Relaxed crystal structures

Ti6PdZn (Pm-3), relaxed in r2SCAN+rVV10:
{"group": "Pm-3", "cell": {"a": 5.034}, "sites": [["Pd", "1a", 0, 0, 0], ["Zn", "1b", 0.5, 0.5, 0.5], ["Ti", "6f", 0.2525, 0, 0.5]]}

Ti6PdZn (Pm-3), relaxed in optB88-vdW:
{"group": "Pm-3", "cell": {"a": 5.036}, "sites": [["Pd", "1a", 0, 0, 0], ["Zn", "1b", 0.5, 0.5, 0.5], ["Ti", "6f", 0.2494, 0, 0.5]]}

Hf6PdZn (Pm-3), relaxed in r2SCAN+rVV10:
{"group": "Pm-3", "cell": {"a": 5.391}, "sites": [["Pd", "1a", 0, 0, 0], ["Zn", "1b", 0.5, 0.5, 0.5], ["Hf", "6f", 0.2488, 0, 0.5]]}

Nb6PdZn (Pm-3), relaxed in r2SCAN+rVV10:
{"group": "Pm-3", "cell": {"a": 5.148}, "sites": [["Pd", "1a", 0, 0, 0], ["Zn", "1b", 0.5, 0.5, 0.5], ["Nb", "6f", 0.2477, 0, 0.5]]}

Ti6PdZn (F4132), relaxed in r2SCAN+rVV10:
{"group": "F4_132", "cell": {"a": 10.058}, "sites": [["Pd", "8a", 0, 0, 0], ["Zn", "8b", 0.5, 0.5, 0.5], ["Ti", "48g", 0.125, 0.0011, 0.2489]]}

Ti6PdZn (P4mm), relaxed in r2SCAN+rVV10:
{"group": "P4mm", "cell": {"a": 3.051, "c": 13.948}, "sites": [["Pd", "1a", 0, 0, 0], ["Ti", "1b", 0.5, 0.5, 0.1197], ["Ti", "1a", 0, 0, 0.2458], ["Zn", "1b", 0.5, 0.5, 0.3659], ["Ti", "1a", 0, 0, 0.4855], ["Ti", "1b", 0.5, 0.5, 0.6157], ["Ti", "1a", 0, 0, 0.755], ["Ti", "1b", 0.5, 0.5, 0.8809]]}

Ti6PdZn (Pmna), relaxed in r2SCAN+rVV10:
{"group": "Pmna", "cell": {"a": 5.033, "b": 7.098, "c": 7.117}, "sites": [["Pd", "2a", 0, 0, 0], ["Zn", "2c", 0.5, 0.5, 0], ["Ti", "4g", 0.25, 0.2457, 0.25], ["Ti", "4h", 0, 0.3759, 0.878], ["Ti", "4h", 0, 0.126, 0.628]]}
